Relaxed surfaces of SbAs3Ga4 (P-43m)

Miller indices refer to the conventional cell with roughly a = 5.8 Å. A slab's termination, or an adsorbate's site, needn't be the most stable one. Unless it was free, the lattice is the bulk crystal's, which may come from another functional.

A (110) slab (9 As, 12 Ga and 3 Sb atoms), relaxed in r2SCAN+rVV10 with the first 8 atoms held:
24
Lattice="5.7644 0 0 0 8.1521 0 0 0 24.5384" pbc="T T F"
Ga 1.489 4.076 11.216
As 2.882 2.038 11.284
As 2.882 6.114 11.284
Ga 1.489 0 11.353
As 0 0 13.322
Ga 4.275 1.97 13.322
Sb 0 4.076 13.322
Ga 4.275 6.182 13.322
As 3.071 2.113 7.024
As 3.071 6.039 7.024
Ga 1.996 0 7.587
Ga 1.776 4.076 7.663
Sb 5.749 0 9.212
Ga 4.236 2.115 9.204
Ga 4.236 6.037 9.204
As 5.72 4.076 9.266
As 2.842 2.013 15.33
As 2.842 6.139 15.33
Ga 1.39 0 15.416
Ga 1.477 4.076 15.484
Ga 4.688 2.081 16.897
Ga 4.688 6.071 16.897
As 0.118 4.076 17.553
Sb 0.19 0 17.804

A (311) slab (18 As, 24 Ga and 6 Sb atoms), relaxed in r2SCAN+rVV10 with the first 16 atoms held:
48
Lattice="8.1521 0 0 4.0761 13.5188 0 0 0 23.4774" pbc="T T F"
As 2.038 5.53 10.616
As 6.114 5.53 10.616
As 4.076 12.29 10.616
Sb 8.152 12.29 10.616
Ga 6.182 7.968 11.007
Ga 10.122 7.968 11.007
Ga 8.152 1.188 11.123
Ga 4.076 1.311 11.065
As 2.038 1.843 12.354
As 6.114 1.843 12.354
Sb 4.076 8.603 12.354
As 8.152 8.603 12.354
Ga 2.106 4.281 12.745
Ga 6.046 4.281 12.745
Ga 4.076 11.143 12.803
Ga 8.152 11.02 12.861
Sb 4.887 6.026 6.84
As 7.603 6.138 7.046
As 6.875 12.79 7.008
As 9.412 12.775 7.017
Ga 2.258 1.382 7.972
Ga 5.874 1.364 7.988
Ga 4.165 8.237 7.972
Ga 8.027 8.285 7.994
Sb 8.142 2.421 8.721
As 10.187 9.177 8.784
As 4.064 2.631 8.944
As 6.082 9.381 8.914
Ga 10.219 11.71 9.193
Ga 6.07 11.835 9.217
Ga 4.118 5.114 9.279
Ga 8.105 5.083 9.267
As 4.074 4.969 14.045
As 6.084 11.77 14.05
Sb 8.189 4.927 14.128
As 10.202 11.702 14.052
Ga 6.035 0.586 14.59
Ga 1.936 0.72 14.588
Ga 8.133 7.478 14.642
Ga 4.073 7.447 14.733
Ga 6.859 10.092 15.637
Ga 4.797 3.299 15.678
Ga 9.385 10.062 15.669
Ga 7.279 3.125 15.765
As 8.07 0.902 15.946
As 6.113 7.873 16.041
As 10.17 7.853 16.036
Sb 3.947 0.953 16.23

A (100) slab (18 As, 24 Ga and 6 Sb atoms), relaxed in r2SCAN+rVV10:
48
Lattice="5.7644 0 0 0 11.5288 0 0 0 31.5733" pbc="T T F"
Sb 5.091 11.117 6.938
As 3.202 9.173 7.164
Ga 1.351 10.214 8.541
Ga 4.265 1.31 8.777
Ga 2.309 3.372 8.825
Ga 4.049 7.712 8.873
As 2.888 5.748 9.825
As 0.04 2.886 9.922
As 2.725 0.012 10.149
As 0.137 8.669 10.071
Ga 4.324 4.335 11.319
Ga 1.567 7.185 11.4
Ga 4.248 10.028 11.405
Ga 1.424 1.559 11.51
Sb 5.705 0.009 12.926
As 2.908 2.955 12.885
Sb 0.028 5.755 12.891
As 2.902 8.616 12.912
Ga 4.235 1.521 14.396
Ga 1.511 4.291 14.412
Ga 4.309 7.249 14.393
Ga 1.477 10.036 14.369
As 2.85 0.015 15.774
As 5.758 2.887 15.782
As 2.914 5.779 15.799
As 0.006 8.651 15.791
Ga 1.455 1.485 17.18
Ga 4.288 4.271 17.204
Ga 1.529 7.286 17.177
Ga 4.254 10.055 17.161
Sb 0.059 5.773 18.647
As 2.862 2.852 18.661
As 2.857 8.72 18.688
Sb 5.736 11.52 18.683
Ga 4.341 7.323 20.063
Ga 4.197 1.42 20.173
Ga 1.516 4.263 20.168
Ga 1.441 10.1 20.254
As 3.04 5.776 21.424
As 5.627 2.905 21.502
As 5.725 8.65 21.651
As 2.877 11.512 21.748
Ga 1.716 1.948 22.7
Ga 3.456 9.136 22.748
Ga 1.499 7.075 22.797
Ga 4.413 4.45 23.032
As 2.562 3.409 24.409
Sb 0.674 5.352 24.635

A (320) slab (21 As, 28 Ga and 7 Sb atoms), relaxed in r2SCAN+rVV10 with the first 20 atoms held:
56
Lattice="5.7644 0 0 0 20.7839 0 0 0 25.0583" pbc="T T F"
As 2.882 4.796 10.724
As 0 15.188 10.724
Ga 1.489 6.808 11.057
Ga 4.275 17.12 11.11
As 2.882 8.793 11.523
Sb 0 19.185 11.523
Ga 4.275 0.467 11.936
Ga 1.489 10.778 11.99
As 0 2.398 12.323
As 2.882 12.79 12.323
Ga 4.275 4.33 12.709
Ga 1.489 14.802 12.655
Sb 0 6.395 13.122
As 2.882 16.787 13.122
Ga 4.275 8.46 13.535
Ga 1.489 18.772 13.589
As 2.882 0 13.921
As 0 10.392 13.921
Ga 1.489 2.012 14.254
Ga 4.275 12.324 14.308
As 3.197 9.529 7.387
As 0.241 19.877 7.417
Sb 0.027 3.343 7.893
Ga 2.355 7.286 7.978
Ga 5.296 17.566 7.998
As 2.924 13.802 8.094
Ga 2.031 11.514 8.256
Ga 4.737 0.968 8.355
Ga 4.139 5.372 8.655
Ga 1.309 15.699 8.673
As 0.094 7.162 9.085
As 3 17.522 9.078
Ga 1.64 19.594 9.422
Ga 4.401 9.129 9.498
Sb 0 11.292 9.89
As 2.867 0.88 9.951
Ga 1.345 2.903 10.205
Ga 4.157 13.375 10.217
As 2.947 3.974 14.81
Sb 0.07 14.359 14.864
Ga 4.217 16.444 15.181
Ga 1.466 5.977 15.268
As 2.706 8.096 15.495
As 5.567 18.451 15.487
Ga 1.268 10.122 15.982
Ga 4.094 20.431 15.992
As 3.078 11.807 16.407
Sb 0.266 1.382 16.522
Ga 4.793 3.899 16.491
Ga 2.065 14.19 16.592
Ga 4.568 7.908 17.002
Ga 1.633 18.249 17.018
As 0.145 5.858 17.403
As 3.084 16.264 17.395
As 2.294 20.498 17.759
Sb 5.068 10.381 17.865

A (320) slab (42 As, 56 Ga and 14 Sb atoms), relaxed in r2SCAN+rVV10:
112
Lattice="11.5288 0 0 0 20.7839 0 0 0 25.4713" pbc="T T F"
Sb 10.978 7.555 7.132
As 2.581 18.237 7.093
As 8.909 1.562 7.661
As 5.848 12.102 7.75
As 3.049 1.521 7.793
As 0.08 11.947 7.772
Ga 1.82 20.234 8.012
Ga 10.428 9.879 8.099
Sb 0.296 16.059 8.199
Sb 5.923 16.108 8.331
Ga 6.826 0.9 8.496
As 2.997 5.67 8.532
As 9.063 6.014 8.494
Ga 4.319 10.566 8.542
Ga 1.973 3.485 8.684
Ga 10.445 13.861 8.809
Ga 4.597 13.969 8.816
Ga 8.155 3.643 8.92
Ga 4.086 17.93 8.906
Ga 1.226 7.272 9.087
Ga 7.525 7.537 9.545
Ga 10.404 17.793 9.487
As 8.534 9.727 9.607
As 5.556 19.965 9.574
As 11.457 19.987 9.572
As 2.634 9.418 9.658
Ga 1.37 11.619 9.835
Ga 9.946 1.103 9.861
Ga 7.142 11.733 9.889
Ga 4.028 1.087 10.04
Sb 5.72 3.089 10.14
Sb 11.434 3.231 10.258
As 2.756 13.625 10.372
As 8.547 13.666 10.359
Ga 4.179 5.2 10.618
Ga 7.039 15.61 10.683
Ga 1.345 15.679 10.65
Ga 10.023 5.392 10.754
As 5.677 7.133 11.092
As 2.863 17.584 11.081
As 8.541 17.575 11.063
As 0.002 7.256 11.236
Ga 7.194 19.652 11.41
Ga 1.416 19.535 11.509
Ga 4.2 9.08 11.593
Ga 9.992 9.164 11.59
As 8.584 0.856 11.887
Sb 5.619 11.229 11.926
As 2.683 0.787 12.027
Sb 11.477 11.259 11.986
Ga 7.187 2.845 12.293
Ga 1.372 2.832 12.398
Ga 4.13 13.299 12.4
Ga 9.917 13.313 12.383
As 2.872 4.764 12.736
As 8.636 4.829 12.735
As 11.461 15.21 12.695
As 5.697 15.166 12.777
Ga 7.136 6.76 13.073
Ga 4.153 17.063 13.088
Ga 9.895 17.077 13.072
Ga 1.422 6.748 13.178
As 8.447 8.805 13.445
Sb 5.712 19.118 13.485
Sb 11.383 19.147 13.545
As 2.82 8.737 13.584
Ga 4.227 0.429 13.881
Ga 9.964 0.513 13.878
Ga 7.18 10.841 13.962
Ga 1.43 10.724 14.061
As 5.766 2.337 14.235
As 11.442 2.46 14.38
As 2.777 12.801 14.408
As 8.628 12.792 14.391
Ga 4.259 4.2 14.717
Ga 7.109 14.697 14.821
Ga 1.275 14.767 14.788
Ga 9.943 4.393 14.853
As 2.782 16.71 15.112
As 8.521 16.751 15.099
Sb 5.67 6.362 15.213
Sb 11.484 6.503 15.332
Ga 9.793 8.506 15.431
Ga 4.182 8.49 15.61
Ga 1.378 18.643 15.582
Ga 7.135 18.758 15.637
As 8.399 0.175 15.813
Ga 1.761 2.056 15.926
As 5.692 10.389 15.9
As 11.32 10.411 15.898
As 2.77 20.649 15.864
Ga 4.64 12.583 15.984
Ga 6.99 2.321 16.384
Ga 2.391 5.949 16.551
Ga 9.85 12.446 16.565
Ga 10.361 16.407 16.656
Ga 4.68 16.515 16.663
Ga 7.737 6.107 16.787
As 8.761 3.923 16.939
Ga 10.084 19.811 16.929
As 3.298 3.579 16.978
Ga 1.061 8.692 16.976
Sb 0.158 14.268 17.14
Sb 6.06 14.317 17.273
Ga 4.663 20.498 17.372
Ga 7.584 10.143 17.46
As 8.813 8.072 17.679
As 0.083 18.274 17.722
As 5.845 18.429 17.7
As 3.145 8.03 17.81
Sb 5.213 2.037 18.339
As 8.345 12.14 18.379

A (210) slab (12 As, 16 Ga and 4 Sb atoms), relaxed in r2SCAN+rVV10 with the first 13 atoms held:
32
Lattice="5.7644 0 0 0 12.8896 0 0 0 25.2146" pbc="T T F"
Ga 1.489 7.068 10.427
Sb 0 2.578 11.007
As 2.882 9.023 11.007
Ga 1.489 10.978 11.587
Ga 4.275 4.576 11.673
As 2.882 0 12.296
As 0 6.445 12.296
Ga 4.275 8.314 12.919
Ga 1.489 1.912 13.005
As 2.882 3.867 13.585
Sb 0 10.312 13.585
Ga 1.489 5.822 14.165
Ga 4.275 12.31 14.251
As 2.427 9.934 7.427
Sb 0.543 8.049 8.1
As 3.022 1.211 8.266
Ga 1.74 12.017 8.409
Ga 4.321 9.561 9.027
Ga 2.037 3.11 9.45
As 3.083 5.289 9.672
As 5.599 11.573 9.819
Ga 4.23 0.603 10.307
As 2.917 7.728 14.91
As 0.042 1.283 14.981
Ga 4.486 3.312 15.308
Ga 1.543 9.669 15.583
Ga 2.263 1.695 16.233
As 2.735 11.843 16.216
Ga 4.752 7.215 16.384
Sb 0.288 5.003 16.529
Ga 4.506 10.579 16.986
As 0.242 8.95 17.635
